Relaxed surfaces of Te8Be7Sn (P3m1)

Miller indices refer to the conventional cell with roughly a = 4.0 Å, c = 26.9 Å. A slab's termination, or an adsorbate's site, needn't be the most stable one. Unless it was free, the lattice is the bulk crystal's, which may come from another functional.

A (0 1 -1 11) slab (42 Be, 6 Sn and 48 Te atoms), relaxed in PBEsol with the first 32 atoms held:
96
Lattice="4.0017 0 0 -2.0009 46.6759 0 0 0 25.0723" pbc="T T F"
Te 0 5.664 11.139
Be 2.001 9.898 11.152
Te 0 11.289 11.185
Be 2.001 15.526 11.194
Te 0 16.925 11.216
Be 2.001 21.161 11.227
Te 0 22.56 11.249
Be 2.001 26.795 11.26
Te 0 28.194 11.282
Be 2.001 32.429 11.293
Te 0 33.828 11.315
Be 2.001 38.063 11.326
Te 0 39.462 11.349
Te 0 45.12 11.348
Be 2.001 43.695 11.363
Sn 2.001 3.689 11.933
Te 2.001 8.494 13.139
Be 0 12.729 13.152
Te 2.001 14.12 13.185
Be 0 18.357 13.194
Te 2.001 19.756 13.215
Be 0 23.991 13.226
Te 2.001 25.39 13.248
Te 0 1.274 13.348
Be 0 29.625 13.26
Te 2.001 31.024 13.281
Be 0 35.26 13.293
Te 2.001 36.658 13.315
Be 0 40.894 13.326
Te 2.001 42.292 13.348
Be 0 46.525 13.363
Sn 0 6.519 13.933
Te 0 11.405 7.094
Te 0 17.037 7.122
Te 2.001 45.986 7.095
Te 0 5.622 7.179
Te 0 22.673 7.155
Te 0 28.307 7.188
Te 0 33.942 7.222
Sn 0 43.882 7.233
Te 0 39.618 7.267
Be 2.001 10.301 7.729
Be 2.001 15.934 7.75
Be 2.001 21.569 7.781
Be 2.001 27.203 7.814
Be 2.001 32.838 7.849
Be 2.001 4.548 7.894
Be 2.001 38.512 7.897
Be 0 7.049 9.12
Te 2.001 2.57 9.159
Te 2.001 8.447 9.203
Be 0 12.692 9.164
Te 2.001 14.087 9.23
Be 0 18.324 9.199
Be 0 23.959 9.232
Te 2.001 19.721 9.258
Te 2.001 25.356 9.291
Be 0 29.593 9.265
Te 2.001 30.99 9.324
Be 0 35.235 9.296
Te 2.001 36.637 9.348
Be 0 40.873 9.366
Te 2.001 42.318 9.387
Sn 0 0.46 9.785
Te 0 16.913 15.138
Te 0 11.488 15.197
Be 2.001 15.523 15.195
Be 2.001 21.137 15.245
Te 0 22.534 15.193
Te 0 28.169 15.225
Be 2.001 26.773 15.278
Be 2.001 32.407 15.312
Te 0 33.802 15.258
Be 2.001 38.042 15.345
Te 0 39.436 15.291
Te 0 45.065 15.325
Be 0 2.606 15.417
Te 2.001 4.043 15.356
Be 2.001 43.668 15.379
Sn 2.001 9.454 15.94
Be 0 18.728 16.658
Be 0 24.361 16.695
Be 0 29.995 16.728
Be 2.001 0.213 16.824
Be 2.001 5.888 16.804
Be 0 35.629 16.761
Be 0 41.261 16.796
Te 0 7.052 17.343
Te 2.001 19.821 17.305
Te 2.001 25.458 17.336
Te 2.001 14.654 17.449
Te 2.001 31.092 17.369
Te 2.001 36.725 17.402
Te 2.001 42.356 17.44
Te 0 1.311 17.479
Sn 0 12.65 17.858

A (11-20) slab (42 Be, 6 Sn and 48 Te atoms), relaxed in PBEsol:
96
Lattice="6.9312 0 0 0 26.9332 0 0 0 24.2843" pbc="T T F"
Te 0.195 26.916 6.528
Sn 4.807 25.214 6.902
Te 2.405 3.143 7.016
Te 6.853 19.335 7.043
Te 2.172 22.673 7.044
Te 4.688 6.383 7.057
Te 0.028 9.638 7.069
Te 2.298 12.884 7.074
Te 4.567 16.125 7.069
Be 0.368 2.078 7.633
Be 2.634 5.402 7.7
Be 4.912 8.647 7.715
Be 0.248 11.903 7.722
Be 2.517 15.15 7.724
Be 4.794 18.388 7.716
Be 0.171 21.59 7.674
Sn 1.158 25.073 8.704
Te 3.547 26.824 8.899
Be 3.483 2.378 9.045
Be 5.765 5.607 9.1
Be 1.103 8.884 9.123
Be 3.377 12.139 9.13
Be 5.646 15.404 9.133
Be 0.998 18.658 9.122
Be 3.255 21.916 9.071
Te 5.568 22.793 9.065
Te 5.797 3.152 9.156
Te 1.125 6.445 9.19
Te 3.402 9.697 9.2
Te 5.671 12.961 9.205
Te 1.014 16.217 9.205
Te 3.297 19.476 9.192
Te 0.116 0.027 10.963
Te 2.349 3.165 11.094
Te 4.63 6.407 11.133
Te 6.892 9.68 11.141
Te 2.231 12.947 11.14
Te 4.502 16.225 11.144
Te 6.773 19.507 11.118
Te 2.16 22.791 11.118
Be 0.02 2.425 11.189
Be 2.322 5.612 11.158
Be 4.592 8.859 11.174
Be 6.86 12.129 11.178
Be 2.202 15.396 11.18
Be 4.471 18.682 11.184
Be 6.785 21.963 11.166
Sn 4.658 25.308 11.193
Be 3.485 2.425 13.095
Be 5.787 5.612 13.126
Be 1.126 8.859 13.11
Te 3.427 9.68 13.144
Be 3.394 12.129 13.106
Te 5.696 12.947 13.144
Be 5.667 15.396 13.104
Te 1.036 16.225 13.141
Be 1.006 18.682 13.1
Be 3.319 21.963 13.118
Sn 1.193 25.308 13.092
Te 5.814 3.165 13.19
Te 1.165 6.407 13.151
Te 3.308 19.507 13.167
Te 5.625 22.791 13.166
Te 3.581 0.027 13.321
Te 2.331 3.152 15.129
Te 4.591 6.445 15.094
Te 6.867 9.697 15.084
Te 2.205 12.961 15.08
Te 4.479 16.217 15.079
Te 6.763 19.476 15.092
Be 0.018 2.378 15.239
Be 2.3 5.607 15.184
Be 4.569 8.884 15.161
Be 6.842 12.139 15.154
Be 2.181 15.404 15.151
Be 4.463 18.658 15.163
Be 6.721 21.916 15.213
Te 2.103 22.793 15.22
Te 0.081 26.824 15.385
Sn 4.623 25.073 15.58
Be 6.1 5.402 16.584
Be 1.446 8.647 16.57
Be 3.713 11.903 16.562
Be 5.983 15.15 16.56
Be 1.328 18.388 16.568
Be 3.636 21.59 16.61
Be 3.833 2.078 16.652
Te 1.222 6.383 17.227
Te 3.494 9.638 17.215
Te 5.764 12.884 17.21
Te 1.102 16.125 17.215
Te 3.387 19.335 17.242
Te 5.637 22.673 17.24
Te 5.87 3.143 17.269
Sn 1.341 25.214 17.382
Te 3.661 26.916 17.756

A (11-21) slab (42 Be, 6 Sn and 48 Te atoms), relaxed in PBEsol with the first 36 atoms held:
96
Lattice="6.9312 0 0 3.4656 27.0074 0 0 0 26.0633" pbc="T T F"
Be 3.466 21.263 10.88
Te 5.776 22.095 10.942
Sn 8.086 24.636 11.131
Te 3.466 26.419 11.263
Be 6.931 1.838 11.443
Te 2.31 2.612 11.501
Be 2.31 5.043 11.681
Te 4.621 5.83 11.74
Be 4.621 8.258 11.92
Te 6.931 9.046 11.979
Be 6.931 11.474 12.159
Te 2.31 12.261 12.218
Be 2.31 14.689 12.398
Te 4.621 15.476 12.457
Be 4.621 17.904 12.637
Te 6.931 18.691 12.695
Be 6.931 21.114 12.875
Te 9.242 21.947 12.937
Sn 4.621 24.488 13.126
Te 6.931 26.271 13.259
Be 3.466 1.69 13.439
Te 5.776 2.464 13.496
Be 5.776 4.895 13.677
Te 1.155 5.682 13.735
Be 1.155 8.11 13.916
Te 3.466 8.897 13.974
Be 3.466 11.325 14.155
Te 5.776 12.113 14.213
Be 5.776 14.54 14.393
Te 8.086 15.328 14.452
Be 8.086 17.756 14.632
Te 3.466 18.542 14.691
Be 3.466 20.966 14.871
Te 5.776 21.798 14.933
Sn 8.086 24.34 15.121
Te 3.466 26.123 15.254
Te 3.551 26.677 6.785
Sn 8.197 24.907 7.127
Te 2.37 2.808 7.394
Te 4.679 6.045 7.644
Be 0.302 1.756 7.919
Te 6.993 9.276 7.882
Te 2.376 12.5 8.122
Be 2.615 5.032 8.21
Te 4.693 15.712 8.357
Be 4.932 8.26 8.453
Te 7.023 18.921 8.563
Be 7.245 11.486 8.691
Te 9.222 22.357 8.808
Be 2.627 14.709 8.931
Sn 4.577 24.965 8.978
Be 4.951 17.924 9.147
Te 7.005 26.561 9.144
Be 3.454 2.005 9.417
Be 7.229 21.134 9.358
Te 5.769 2.737 9.51
Be 5.754 5.185 9.658
Te 1.123 5.982 9.772
Be 1.128 8.412 9.899
Te 3.433 9.202 10.014
Be 3.439 11.63 10.139
Te 5.745 12.419 10.255
Be 5.751 14.845 10.38
Te 8.055 15.641 10.494
Be 8.055 18.068 10.607
Te 3.43 18.862 10.693
Be 6.9 1.504 15.419
Te 2.304 2.232 15.49
Be 2.29 4.678 15.698
Te 4.582 5.516 15.699
Be 4.59 7.939 15.936
Te 6.893 8.747 15.937
Be 6.903 11.168 16.177
Te 2.275 11.971 16.174
Be 2.285 14.39 16.417
Te 4.588 15.19 16.411
Te 6.902 18.41 16.649
Be 4.601 17.608 16.658
Be 3.803 0.937 16.87
Be 6.931 20.829 16.901
Te 9.207 21.698 16.873
Be 6.076 4.317 17.091
Be 1.461 7.568 17.336
Sn 4.831 23.925 17.276
Te 5.834 2.006 17.549
Be 3.775 10.806 17.581
Te 7.194 25.69 17.627
Te 1.205 5.26 17.801
Be 6.09 14.032 17.819
Te 3.519 8.501 18.051
Be 8.409 17.251 18.05
Be 3.793 20.464 18.223
Te 5.835 11.727 18.294
Te 8.15 14.947 18.533
Te 3.531 18.171 18.766
Te 5.783 21.544 18.888

A (11-22) slab (42 Be, 6 Sn and 48 Te atoms), relaxed in PBEsol with the first 40 atoms held:
96
Lattice="6.9312 0 0 0 27.2288 0 0 0 27.7593" pbc="T T F"
Be 2.31 13.981 11.633
Be 3.466 0.941 11.719
Te 4.621 14.762 11.749
Te 5.776 1.708 11.833
Be 4.621 17.17 12.107
Be 5.776 4.12 12.191
Te 0 17.95 12.223
Te 1.155 4.901 12.307
Be 0 20.354 12.58
Be 1.155 7.309 12.665
Te 2.31 21.18 12.703
Te 3.466 8.09 12.781
Be 3.466 10.498 13.139
Sn 4.621 23.701 13.077
Te 5.776 11.279 13.255
Te 0 25.469 13.34
Be 5.776 13.687 13.612
Be 0 0.647 13.698
Te 1.155 14.468 13.728
Te 2.31 1.414 13.812
Be 1.155 16.876 14.086
Be 2.31 3.826 14.17
Te 3.466 17.656 14.202
Te 4.621 4.607 14.286
Be 4.621 7.015 14.644
Be 3.466 20.06 14.559
Te 5.776 20.886 14.682
Te 0 7.796 14.76
Be 0 10.204 15.118
Sn 1.155 23.407 15.057
Te 2.31 10.985 15.234
Te 3.466 25.175 15.319
Be 2.31 13.393 15.591
Be 3.466 0.353 15.677
Te 4.621 14.174 15.708
Te 5.776 1.12 15.791
Be 5.776 3.532 16.149
Be 4.621 16.582 16.065
Te 0 17.362 16.181
Te 1.155 4.313 16.265
Te 3.542 26.712 6.735
Sn 1.478 24.792 7.253
Te 5.873 2.345 7.737
Be 3.782 1.327 8.159
Te 1.255 5.473 8.244
Be 6.118 4.46 8.742
Te 3.555 8.647 8.714
Sn 4.271 24.603 8.729
Be 1.496 7.611 9.218
Te 5.87 11.816 9.176
Te 6.836 26.129 9.209
Be 6.891 1.311 9.683
Be 3.804 10.787 9.684
Te 1.269 14.999 9.663
Te 2.295 2.006 9.871
Be 6.133 13.959 10.135
Te 3.593 18.185 10.124
Be 2.293 4.433 10.187
Te 4.597 5.218 10.372
Be 1.526 17.15 10.608
Be 4.601 7.63 10.666
Te 5.804 21.549 10.725
Te 6.909 8.401 10.84
Sn 1.087 24.041 10.928
Be 6.913 10.811 11.139
Be 3.81 20.324 11.098
Te 3.46 25.775 11.233
Te 2.291 11.581 11.311
Be 0.007 19.779 16.571
Te 2.302 20.656 16.6
Be 1.136 6.718 16.653
Te 3.439 7.518 16.708
Sn 4.8 23.003 17.039
Be 3.444 9.915 17.125
Be 0.349 26.968 17.053
Te 5.748 10.712 17.18
Be 2.648 3.026 17.564
Be 5.754 13.109 17.6
Te 0.23 24.659 17.611
Te 1.126 13.905 17.65
Te 2.392 0.689 17.834
Be 4.942 6.253 18.023
Be 1.138 16.303 18.075
Te 3.426 17.123 18.106
Te 4.709 3.915 18.314
Be 0.319 9.456 18.499
Be 3.458 19.544 18.508
Te 5.752 20.388 18.597
Te 0.068 7.122 18.803
Be 2.627 12.651 18.969
Te 2.379 10.316 19.277
Be 4.92 15.859 19.418
Te 4.68 13.521 19.741
Be 0.351 19.025 19.828
Te 0.043 16.703 20.203
Te 2.292 20.067 20.502
